Relaxed surfaces of Ti5O4Te2K (P4/mmm)

Miller indices refer to the conventional cell with roughly a = 4.1 Å, c = 12.3 Å. A slab's termination, or an adsorbate's site, needn't be the most stable one. Unless it was free, the lattice is the bulk crystal's, which may come from another functional.

A (001) slab (2 K, 8 O, 4 Te and 10 Ti atoms), relaxed in r2SCAN:
24
Lattice="5.7497 0 0 0 5.7497 0 0 0 28.0833" pbc="T T F"
K 2.875 0 8.301
Te 0 0 9.988
Te 2.875 2.875 9.988
O 2.875 0 11.952
O 0 2.875 11.971
Ti 1.434 1.441 12.057
Ti 4.316 1.441 12.057
Ti 1.434 4.309 12.057
Ti 4.316 4.309 12.057
Ti 0 0 14.042
O 1.437 1.437 14.042
O 4.312 1.437 14.042
Ti 2.875 2.875 14.042
O 1.437 4.312 14.042
O 4.312 4.312 14.042
Ti 1.441 1.434 16.026
Ti 4.309 1.434 16.026
Ti 1.441 4.316 16.026
Ti 4.309 4.316 16.026
O 2.875 0 16.112
O 0 2.875 16.131
Te 0 0 18.095
Te 2.875 2.875 18.095
K 0 2.875 19.782

A (315) slab (9 K, 36 O, 18 Te and 45 Ti atoms), relaxed in r2SCAN with the first 45 atoms held:
108
Lattice="12.8568 0 0 -6.4284 14.0768 0 0 0 27.2768" pbc="T T F"
Te 0 13.398 11.49
Ti 3.214 6.168 11.589
Ti 9.643 6.168 11.589
O 9 1.671 11.73
Ti -1.286 4.11 11.923
O 1.286 6.549 12.116
Ti 0.643 2.051 12.257
Ti 7.071 2.051 12.257
Te 3.857 8.898 12.355
O 3.214 4.403 12.495
O 9.643 4.403 12.495
K 6.428 11.442 12.495
Te -3.857 13.986 12.634
Ti -0.643 6.755 12.732
Ti 5.786 6.755 12.732
O 5.143 2.258 12.873
Ti 7.714 4.697 13.066
O -2.571 7.136 13.26
Ti 3.214 2.639 13.401
Ti 9.643 2.639 13.401
Te 0 9.485 13.499
O -0.643 4.991 13.638
O 5.786 4.991 13.638
K 2.571 12.029 13.638
Te 11.571 0.496 13.778
Ti 1.929 7.343 13.876
Ti 8.357 7.343 13.876
O 1.286 2.845 14.017
Ti 3.857 5.284 14.21
O 6.428 7.723 14.403
Ti -0.643 3.226 14.544
Ti 5.786 3.226 14.544
Te -3.857 10.072 14.643
O 1.929 5.578 14.782
O 8.357 5.578 14.782
K -1.286 12.616 14.782
Te 7.714 1.083 14.922
Ti -1.929 7.93 15.02
Ti 4.5 7.93 15.02
O 10.285 3.432 15.161
Ti 0 5.871 15.354
O 2.571 8.311 15.547
Ti 1.929 3.813 15.688
Ti 8.357 3.813 15.688
Te 5.143 10.66 15.787
Te 6.411 5.064 7.471
Ti 1.681 4.492 8.339
Ti 8.597 3.962 8.541
O -0.081 4.845 8.647
Te 2.696 7.022 8.668
O 8.109 2.178 8.944
O 1.912 2.745 8.916
K 5.217 9.327 9.033
Ti -1.821 4.857 9.407
Ti 4.539 5.044 9.477
O 3.579 0.541 9.69
Ti 6.423 3.018 9.688
O 9.079 5.288 9.815
Ti 1.854 1.127 9.85
Te 3.833 12.997 9.87
Te -1.307 7.687 9.994
O 4.499 3.18 10.087
Ti 8.326 0.793 10.225
O 10.93 3.147 10.174
K 1.316 10.143 10.224
Ti 7.126 5.521 10.393
Ti 0.623 5.598 10.47
O 0.075 1.066 10.57
Ti 2.566 3.571 10.731
O 5.188 6.007 10.966
Ti 4.491 1.372 11.089
Ti 11.112 1.455 11.067
Te 7.71 8.286 11.095
O 7.079 3.794 11.349
O 0.649 3.824 11.356
K -2.574 10.719 11.382
O -1.924 6.168 15.914
O 4.491 6.168 15.933
K -5.148 13.309 15.892
Te 3.861 1.672 16.166
Ti 0.558 8.577 16.207
Ti 7.081 8.607 16.23
O 6.401 3.946 16.328
Ti 9.01 6.432 16.532
O -1.317 8.946 16.651
Ti -1.912 4.404 16.796
Ti 4.477 4.446 16.877
O 0.591 6.834 17.125
Ti 3.334 9.067 17.105
K 3.795 13.946 17.109
O 7.069 6.802 17.205
Te 0.013 2.27 17.279
Ti -3.099 8.887 17.374
O 2.533 4.581 17.515
Ti 5.132 6.901 17.615
O 8.015 9.448 17.583
Ti 7.106 4.939 17.795
Ti 0.587 5.009 17.926
Te 1.3 10.571 18.179
O -3.141 7.271 18.325
O 3.363 7.554 18.383
Te 8.978 2.975 18.592
O -1.176 5.141 18.616
Ti 1.41 7.762 18.605
K 6.082 1.232 18.658
Ti 9.934 5.54 18.95
Ti 3.056 5.703 18.955
Te 5.4 4.79 19.907

A (102) slab (4 K, 16 O, 8 Te and 20 Ti atoms), relaxed in r2SCAN with the first 24 atoms held:
48
Lattice="4.0657 0 0 0 14.9315 0 0 0 30.8408" pbc="T T F"
Te 0 13.911 12.205
Ti 2.033 6.626 12.322
Ti 0 11.06 12.778
O 2.033 11.143 12.831
Ti 0 8.289 13.402
O 2.033 8.289 13.402
O 2.033 5.436 13.973
Ti 0 5.519 14.027
Ti 2.033 9.953 14.482
Te 0 2.668 14.6
O 0 7.182 15.107
K 2.033 14.648 15.107
Te 0 11.696 15.614
Ti 2.033 4.411 15.732
Ti 0 8.846 16.187
O 2.033 8.929 16.241
Ti 0 6.075 16.812
O 2.033 6.075 16.812
O 2.033 3.222 17.383
Ti 0 3.304 17.437
Ti 2.033 7.739 17.892
Te 0 0.454 18.01
O 0 4.968 18.517
K 2.033 12.434 18.517
Te 0 8.735 7.504
Ti 2.033 8.948 9.16
O 2.033 10.817 9.821
Ti 0 10.477 10.055
O 2.033 7.645 10.535
Ti 0 7.75 10.641
Te 0 4.928 11.119
Ti 2.033 12.158 11.272
O 0 9.424 11.696
K 2.033 2.114 11.762
Ti 2.033 2.195 19.149
Te 0 9.547 19.051
Ti 0 6.585 19.622
O 2.033 6.75 19.7
Ti 0 3.813 20.241
O 2.033 3.849 20.193
O 2.033 0.928 20.72
Ti 0 1.196 20.765
Ti 2.033 5.439 21.336
K 2.033 9.492 21.731
O 0 2.654 21.933
Te 0 7.076 22.607
Ti 0 4.263 22.88
O 2.033 4.396 23.057

A (203) slab (6 K, 24 O, 12 Te and 30 Ti atoms), relaxed in r2SCAN with the first 36 atoms held:
72
Lattice="4.0657 0 0 0 27.8585 0 0 0 29.216" pbc="T T F"
K 2.033 2.96 12.3
Ti 2.033 7.696 12.345
Ti 0 12.153 12.255
O 2.033 12.241 12.298
O 2.033 21.537 12.302
Ti 0 21.625 12.345
Ti 2.033 26.082 12.255
Te 0 0.092 13.165
Ti 0 9.479 13.214
O 2.033 9.479 13.214
O 0 23.408 13.214
Te 0 18.866 13.263
O 2.033 6.717 14.13
Ti 2.033 11.263 14.082
K 2.033 15.999 14.128
Ti 0 25.192 14.082
O 2.033 25.28 14.125
Ti 0 6.806 14.173
Ti 2.033 20.735 14.173
O 0 8.589 15.042
Te 0 13.131 14.992
Ti 0 22.518 15.042
O 2.033 22.518 15.042
Te 0 4.047 15.091
Ti 0 10.373 15.91
Ti 2.033 24.302 15.91
K 2.033 1.18 15.955
Ti 2.033 5.916 16.001
O 2.033 10.461 15.953
Ti 0 19.845 16.001
O 2.033 19.757 15.958
Te 0 26.171 16.82
Ti 0 7.699 16.869
O 2.033 7.699 16.869
Te 0 17.086 16.918
O 0 21.628 16.869
Te 0 8.488 7.387
K 2.033 5.966 8.54
Ti 2.033 9.571 8.896
O 2.033 11.512 9.236
Te 0 21.212 9.351
Ti 0 11.276 9.648
O 2.033 8.453 10.439
K 2.033 18.3 10.384
Ti 0 8.641 10.493
Ti 2.033 12.979 10.568
Te 0 14.858 10.646
Ti 2.033 22.508 10.685
O 2.033 24.485 11.023
Te 0 5.776 11.308
O 0 10.395 11.373
Ti 0 24.242 11.475
O 2.033 4.905 17.731
Ti 2.033 9.46 17.748
Ti 0 23.418 17.747
O 2.033 23.491 17.746
Ti 0 5.19 17.772
K 2.033 14.036 17.75
Ti 2.033 18.973 17.838
O 0 6.798 18.713
Te 0 11.305 18.709
Ti 0 20.715 18.7
O 2.033 20.751 18.66
Ti 0 8.538 19.43
O 2.033 8.684 19.593
O 2.033 17.955 19.561
Ti 0 18.227 19.595
Ti 2.033 22.513 19.56
O 0 19.837 20.532
Te 0 24.302 20.481
Ti 0 21.596 21.252
O 2.033 21.702 21.399

A (203) slab (9 K, 36 O, 18 Te and 45 Ti atoms), relaxed in r2SCAN with the first 36 atoms held:
108
Lattice="4.0657 0 0 0 27.8585 0 0 0 34.6989" pbc="T T F"
O 0 8.589 15.042
Te 0 13.131 14.992
Ti 0 22.518 15.042
O 2.033 22.518 15.042
Te 0 4.047 15.091
Ti 0 10.373 15.91
Ti 2.033 24.302 15.91
K 2.033 1.18 15.955
Ti 2.033 5.916 16.001
O 2.033 10.461 15.953
Ti 0 19.845 16.001
O 2.033 19.757 15.958
Te 0 26.171 16.82
Ti 0 7.699 16.869
O 2.033 7.699 16.869
Te 0 17.086 16.918
O 0 21.628 16.869
Ti 2.033 9.483 17.738
Ti 0 23.412 17.738
O 2.033 4.937 17.785
Ti 0 5.026 17.828
K 2.033 14.219 17.783
Ti 2.033 18.955 17.828
O 2.033 23.5 17.781
Te 0 11.351 18.648
Te 0 2.267 18.746
O 0 6.809 18.697
Ti 0 20.738 18.697
O 2.033 20.738 18.697
Ti 0 8.593 19.565
O 2.033 8.681 19.608
O 2.033 17.976 19.613
Ti 2.033 22.522 19.565
K 2.033 27.258 19.611
Ti 2.033 4.136 19.656
Ti 0 18.065 19.656
Te 0 8.566 7.406
K 2.033 6.011 8.509
Ti 2.033 9.635 8.922
O 2.033 11.571 9.291
Te 0 21.224 9.359
Ti 0 11.339 9.698
K 2.033 18.325 10.338
O 2.033 8.501 10.453
Ti 0 8.69 10.497
Ti 2.033 13.021 10.637
Te 0 14.897 10.667
Ti 2.033 22.489 10.725
O 2.033 24.455 11.058
Te 0 5.817 11.272
O 0 10.434 11.411
Ti 0 24.255 11.489
Ti 2.033 7.691 12.342
Ti 0 12.19 12.316
O 2.033 21.509 12.338
Ti 0 21.616 12.346
K 2.033 3.096 12.39
O 2.033 12.302 12.378
Ti 2.033 25.95 12.378
Te 0 27.832 12.394
Ti 0 9.474 13.236
O 2.033 9.487 13.19
Te 0 18.833 13.201
O 0 23.413 13.215
K 2.033 15.949 13.941
O 2.033 6.681 14.082
Ti 2.033 11.252 14.121
Ti 0 25.2 14.088
Ti 0 6.814 14.176
Ti 2.033 20.707 14.197
O 2.033 25.306 14.151
Ti 0 5.912 20.513
O 2.033 5.918 20.523
O 0 19.843 20.523
Te 0 24.397 20.471
Te 0 15.246 20.677
O 2.033 3.126 21.43
Ti 2.033 7.718 21.395
K 2.033 12.257 21.429
Ti 0 21.614 21.401
O 2.033 21.729 21.43
Ti 0 3.248 21.492
Ti 2.033 17.184 21.513
O 0 5.022 22.341
Te 0 9.552 22.324
O 2.033 18.974 22.324
Ti 0 18.946 22.377
Te 0 0.415 22.512
Ti 0 6.812 23.222
O 2.033 6.877 23.233
Ti 2.033 20.725 23.229
K 2.033 25.269 23.228
Ti 2.033 2.355 23.335
O 2.033 16.198 23.261
Ti 0 16.443 23.285
O 2.033 4.148 24.141
Ti 0 4.114 24.188
O 0 18.066 24.216
Te 0 22.562 24.193
Ti 0 19.807 24.917
Ti 2.033 5.912 25.048
O 2.033 1.381 25.088
Ti 0 1.63 25.117
O 2.033 19.951 25.074
O 0 3.255 26.026
Te 0 7.711 25.954
Ti 0 5.011 26.738
O 2.033 5.116 26.887

A (101) slab (3 K, 12 O, 6 Te and 15 Ti atoms), relaxed in r2SCAN with the first 15 atoms held:
36
Lattice="4.0657 0 0 0 13.1667 0 0 0 27.1248" pbc="T T F"
Te 0 1.353 11.611
O 2.033 8.048 11.647
Ti 0 8.141 11.677
O 0 10.028 12.29
Ti 0 11.915 12.902
O 2.033 12.008 12.933
Te 0 5.537 12.969
Ti 2.033 7.514 13.611
K 2.033 2.817 14.223
Ti 0 9.4 14.223
O 2.033 9.4 14.223
Ti 2.033 11.287 14.836
Te 0 0.098 15.478
O 2.033 6.792 15.514
Ti 0 6.886 15.544
O 2.033 9.304 7.8
Ti 0 9.475 7.938
O 0 11.299 8.396
Te 0 6.829 9.033
O 2.033 0.126 9.112
Ti 0 13.024 9.124
Ti 2.033 8.785 9.734
Ti 0 10.664 10.338
K 2.033 4.259 10.364
O 2.033 10.642 10.388
Ti 2.033 12.517 10.958
O 0 8.769 16.165
Ti 0 10.658 16.777
O 2.033 10.767 16.784
Ti 2.033 6.367 17.35
Te 0 4.502 17.564
Ti 0 8.166 17.992
K 2.033 1.072 18.262
O 2.033 8.033 18.452
Ti 2.033 10.029 18.519
Te 0 11.513 19.66

A (312) slab (9 K, 36 O, 18 Te and 45 Ti atoms), relaxed in r2SCAN with the first 42 atoms held:
108
Lattice="12.8568 0 0 5.1427 12.7845 0 0 0 27.6926" pbc="T T F"
O 14.142 12.297 11.746
Te 11.571 5.789 11.77
O 7.071 1.681 11.957
O 13.5 1.681 11.957
Te 7.714 10.357 12.145
O 5.143 3.85 12.168
Ti 5.786 12.522 12.356
Ti 12.214 12.522 12.356
Ti 11.571 1.81 12.587
K 14.142 8.202 12.587
Ti 3.214 3.883 12.818
Ti 9.643 3.883 12.818
Te 7.714 6.048 13.029
O 10.285 12.555 13.006
O 3.214 1.939 13.217
O 9.643 1.939 13.217
O 14.142 4.108 13.428
Te 16.714 10.615 13.404
Ti 8.357 12.781 13.616
Ti 14.785 12.781 13.616
Ti 7.714 2.069 13.846
K 10.285 8.461 13.846
Ti 5.786 4.141 14.077
Ti 12.214 4.141 14.077
O 1.286 0.029 14.265
Te 3.857 6.307 14.289
O 5.786 2.198 14.476
O 12.214 2.198 14.476
O 10.285 4.367 14.687
Te 12.857 10.874 14.663
Ti 5.786 0.255 14.875
Ti 12.214 0.255 14.875
Ti 3.857 2.327 15.106
K 6.428 8.72 15.106
Ti 1.929 4.4 15.336
Ti 8.357 4.4 15.336
O 10.285 0.288 15.524
Te 12.857 6.565 15.548
O 1.929 2.457 15.735
O 8.357 2.457 15.735
O 6.428 4.625 15.946
Te 9 11.132 15.923
Te 10.387 3.283 7.434
O 5.654 1.181 8.035
Ti 5.374 3.016 7.99
K 13.064 8.808 8.129
O 12.114 11.324 8.247
O 3.613 3.241 8.425
Ti 10.521 12.166 8.38
Te 15.54 11.119 8.655
Ti 10.118 1.02 8.871
Te 6.563 5.282 8.983
Ti 1.821 3.009 9.2
Ti 8.347 3.129 9.225
O 8.888 11.728 9.21
O 8.258 1.136 9.32
O 1.874 1.151 9.402
O 12.892 3.397 9.686
Ti 13.093 11.934 9.803
Ti 7.073 12.137 9.959
Ti 6.385 1.363 10.052
K 9.072 7.54 10.162
Ti 11.028 3.333 10.262
Ti 4.431 3.394 10.333
Te 2.519 5.583 10.464
O 5.218 11.978 10.547
O 10.975 1.375 10.601
O 4.485 1.428 10.692
O 9.037 3.639 10.911
Te 11.574 9.926 11.066
Ti 9.709 12.242 11.063
Ti 16.175 12.249 11.115
K 5.102 7.836 11.245
Ti 2.56 1.53 11.316
Ti 7.065 3.625 11.616
Ti 13.492 3.624 11.604
Ti 1.91 0.528 16.112
Ti 8.356 0.542 16.206
Ti 12.85 2.584 16.369
K 15.497 9.046 16.384
Ti 4.474 4.683 16.629
Ti 10.821 4.717 16.683
O 6.403 0.519 16.812
O 4.513 2.741 16.965
Te 8.902 6.902 16.965
O 10.89 2.745 17.099
Ti 10.988 0.807 17.208
O 2.505 4.874 17.243
Ti 4.461 0.775 17.318
Te 5.113 11.486 17.466
Ti 8.95 2.669 17.599
Ti 7.185 4.867 17.661
K 11.475 9.341 17.652
Ti 13.33 4.844 17.85
O 2.599 0.849 18.034
O 13.46 2.997 18.321
O 11.614 5.204 18.303
O 7.154 3.057 18.526
Ti 6.804 1.068 18.615
Ti 0.806 1.199 18.631
Ti 5.156 3.186 18.724
Ti 3.038 4.872 19.046
Te 5.219 6.429 18.952
K 7.604 9.59 19.019
Te 9.275 0.179 19.145
Ti 3.423 1.349 19.736
O 3.477 3.232 19.864
Te 10.262 12.014 19.961

A (314) slab (9 K, 36 O, 18 Te and 45 Ti atoms), relaxed in r2SCAN with the first 42 atoms held:
108
Lattice="12.8568 0 0 -2.5714 13.5381 0 0 0 26.9714" pbc="T T F"
Ti 0.643 5.01 11.543
Ti 7.071 5.01 11.543
Ti 2.571 2.93 11.702
K 1.286 9.699 11.702
Ti 4.5 0.851 11.861
Ti 10.928 0.851 11.861
O 5.143 5.345 12.1
Te 3.857 12.222 12.056
O 0.643 3.175 12.296
O 7.071 3.175 12.296
O 9 1.004 12.493
Te 7.714 7.665 12.537
Ti 3.214 5.498 12.732
Ti 9.643 5.498 12.732
Ti 11.571 3.419 12.891
K 10.285 10.188 12.891
Ti 0.643 1.339 13.05
Ti 7.071 1.339 13.05
Te 0 12.711 13.245
O 1.286 5.833 13.289
O 3.214 3.663 13.486
O 9.643 3.663 13.486
O 5.143 1.493 13.682
Te 3.857 8.153 13.727
Ti -0.643 5.986 13.921
Ti 5.786 5.986 13.921
Ti 7.714 3.907 14.08
K 6.428 10.676 14.08
Ti 3.214 1.828 14.239
Ti 9.643 1.828 14.239
Te 9 13.199 14.434
O 10.285 6.321 14.479
O -0.643 4.151 14.675
O 5.786 4.151 14.675
O 1.286 1.981 14.871
Te 0 8.642 14.916
Ti 1.929 6.475 15.111
Ti 8.357 6.475 15.111
Ti 3.857 4.396 15.27
K 2.571 11.165 15.27
Ti 5.786 2.316 15.429
Ti 12.214 2.316 15.429
Te 9.934 4.087 7.114
Ti -0.519 3.423 8.13
Ti 5.532 3.618 8.175
Ti 1.169 1.36 8.296
Te -1.253 12.1 8.442
O 3.767 3.962 8.517
O 12.093 1.523 8.571
O 5.732 1.821 8.615
Te 6.545 6.128 8.758
K 9.264 8.689 9.109
Ti 1.996 4.033 9.212
O 4.854 13.104 9.173
Ti 10.303 2.08 9.348
Ti 8.371 4.065 9.334
Ti 5.69 0.125 9.415
O 0.031 4.419 9.647
Ti 9.563 13.427 9.692
O 8.373 2.159 9.803
O 1.988 2.137 9.852
Te 2.555 6.69 10.107
O 1.341 13.527 10.141
Ti 10.959 4.48 10.347
Ti 4.482 4.521 10.397
Ti 6.429 2.479 10.476
K 5.184 9.073 10.47
Ti 2.042 0.315 10.625
Ti 8.364 0.267 10.598
Te 7.757 11.638 10.706
O 9.035 4.908 10.907
O 4.502 2.687 11.12
O 10.949 2.667 11.098
Te -1.299 7.171 11.246
O 0.039 0.478 11.32
O 6.377 6.862 15.658
Te 7.736 0.168 15.764
O 1.917 4.639 15.87
O 8.316 4.684 15.862
O 10.218 2.459 16.059
Te 9.055 9.219 16.169
Ti 10.927 7.067 16.341
Ti 4.338 6.946 16.378
Ti -0.029 4.83 16.509
K -1.314 11.784 16.466
Ti 1.908 2.805 16.579
Ti 8.279 2.884 16.667
Te 3.812 0.589 16.903
O 2.515 7.26 16.903
O 4.679 5.138 17.151
O 10.883 5.182 17.176
Ti 7.089 7.674 17.207
O 6.288 2.933 17.273
Ti 10.811 3.28 17.645
Ti 8.95 5.366 17.59
Ti 0.717 7.176 17.591
K 7.602 12.081 17.603
Ti 4.287 3.306 17.706
Te 5.103 9.419 17.708
O -1.003 7.762 17.8
Te 12.587 1.198 18.289
Ti 6.502 4.529 18.293
O 0.62 5.487 18.386
O 7.35 6.292 18.412
O 2.572 3.356 18.48
Ti 0.8 3.683 18.791
K 6.487 0.62 19.038
Te 8.749 3.281 19.536

A (313) slab (9 K, 36 O, 18 Te and 45 Ti atoms), relaxed in r2SCAN with the first 43 atoms held:
108
Lattice="12.8568 0 0 1.2857 13.1038 0 0 0 26.588" pbc="T T F"
Te 6.428 9.978 11.433
Ti 4.5 12.154 11.436
Ti 10.928 12.154 11.436
Ti 1.286 1.135 11.466
Ti 5.786 3.22 11.497
Ti 12.214 3.22 11.497
Te 10.285 5.396 11.499
O 5.786 1.325 12.081
O 12.214 1.325 12.081
O 3.857 3.504 12.082
K 12.857 7.876 12.081
O 9 12.249 12.079
Ti 10.285 1.514 12.695
Ti 1.929 3.599 12.725
Ti 8.357 3.599 12.725
Te 6.428 5.775 12.728
Te 2.571 10.357 12.662
Ti 7.071 12.532 12.664
Ti 13.5 12.532 12.664
O 1.929 1.703 13.309
O 8.357 1.703 13.309
O 12.857 3.882 13.311
K 9 8.255 13.309
O 5.143 12.628 13.308
Ti 6.428 1.892 13.924
Te 11.571 10.735 13.891
Ti 3.214 12.911 13.893
Ti 9.643 12.911 13.893
Ti 4.5 3.977 13.954
Ti 10.928 3.977 13.954
Te 2.571 6.153 13.957
O 4.5 2.081 14.538
O 10.928 2.081 14.538
O 9 4.26 14.539
K 5.143 8.633 14.538
O 1.286 13.006 14.536
Ti 4.5 0.185 15.122
Ti 10.928 0.185 15.122
Te 7.714 11.114 15.119
Ti 2.571 2.271 15.152
Ti 0.643 4.356 15.183
Ti 7.071 4.356 15.183
Te 11.571 6.531 15.185
Te 8.997 4.03 7.496
Te 1.44 10.328 7.746
Ti 13.917 13.061 7.908
Ti 10.817 2.08 8.011
Ti 4.202 2.221 8.024
O 10.69 0.065 8.128
O 4.451 0.39 8.248
K 11.599 6.529 8.302
O 2.431 2.492 8.395
O 7.359 11.144 8.621
Te 5.231 4.606 8.837
Ti 5.657 11.727 8.836
Ti 0.641 2.426 9.061
Ti 9.034 0.415 9.177
Ti 7.188 2.544 9.163
Ti 12.208 11.429 9.151
O 7.097 0.576 9.43
O 0.674 0.509 9.53
O 11.594 2.809 9.587
K 7.764 6.999 9.571
O 3.941 11.473 9.643
Te 10.315 9.609 9.887
Ti 5.16 0.833 10.186
Te 1.257 5.057 10.191
Ti 2.066 11.735 10.172
Ti 8.27 11.71 10.155
Ti 3.178 2.85 10.314
Ti 9.672 2.871 10.273
K 3.839 7.45 10.748
O 3.22 0.951 10.848
O 9.666 0.96 10.888
O 7.736 3.165 10.871
O 12.912 11.833 10.855
O 8.946 0.233 15.754
O 0.633 2.448 15.764
O 7.056 2.477 15.767
O 5.081 4.643 15.781
K 1.446 8.892 16.064
Ti 0.659 0.546 16.317
Ti 7.006 0.6 16.396
Ti 11.57 2.58 16.425
Te 3.872 11.496 16.424
Ti 3.014 4.725 16.461
Ti 9.66 4.811 16.457
Te 7.72 6.92 16.588
K 10.267 9.441 16.919
O 5.054 0.714 17.021
O 3.197 2.905 17.045
O 1.188 5.021 17.018
O 9.638 2.851 17.131
Ti 9.586 0.904 17.392
Ti 5.788 5.195 17.421
Ti 3.101 1.094 17.502
Ti 7.712 2.941 17.53
Ti 12.285 4.812 17.745
Te 12.701 11.906 17.825
O 10.57 5.377 17.989
O 1.359 0.944 18.249
Te 3.827 6.876 18.172
K 6.049 9.579 18.254
O 12.221 3.052 18.366
O 6.034 3.612 18.438
Ti 5.547 1.786 18.516
Ti 12.448 1.224 18.603
Te 7.702 0.457 19.357

A (112) slab (4 K, 16 O, 8 Te and 20 Ti atoms), relaxed in r2SCAN:
48
Lattice="5.7497 0 0 0 13.7801 0 0 0 26.0106" pbc="T T F"
Te 0.049 3.412 7.751
O 2.924 0.532 8.129
O 0.048 10.698 8.421
K 2.923 5.769 8.647
Ti 1.549 1.572 9.058
Ti 4.298 1.572 9.058
Ti 2.923 12.772 9.29
Ti 1.459 10.333 9.549
Ti 4.387 10.333 9.549
Te 0.048 7.757 9.798
O 0.048 0.797 10.079
O 1.48 12.131 10.42
O 4.367 12.131 10.42
O 2.923 9.517 10.709
Te 2.924 2.746 11.057
Ti 1.488 0.07 11.388
Ti 4.358 0.071 11.387
K 0.048 4.677 11.469
Ti 0.048 11.429 11.719
Ti 1.496 9.019 12.105
Ti 4.35 9.02 12.105
Te 2.923 6.493 12.46
O 2.923 13.323 12.692
O 1.486 10.781 13.005
O 4.361 10.781 13.005
O 0.048 8.239 13.319
Te 0.048 1.29 13.55
Ti 1.475 12.543 13.906
Ti 4.371 12.543 13.906
Ti 2.923 10.133 14.291
K 2.923 3.106 14.542
Ti 1.483 7.712 14.623
Ti 4.363 7.712 14.623
Te 0.049 5.037 14.954
O 0.048 12.046 15.301
O 1.492 9.432 15.591
O 4.355 9.432 15.591
O 2.923 6.985 15.932
Te 2.923 0.025 16.213
Ti 1.512 11.23 16.462
Ti 4.334 11.23 16.462
Ti 0.048 8.791 16.721
Ti 1.423 6.21 16.953
Ti 4.424 6.21 16.952
K 0.048 2.013 17.363
O 2.923 10.865 17.59
O 0.049 7.25 17.881
Te 2.924 4.371 18.26
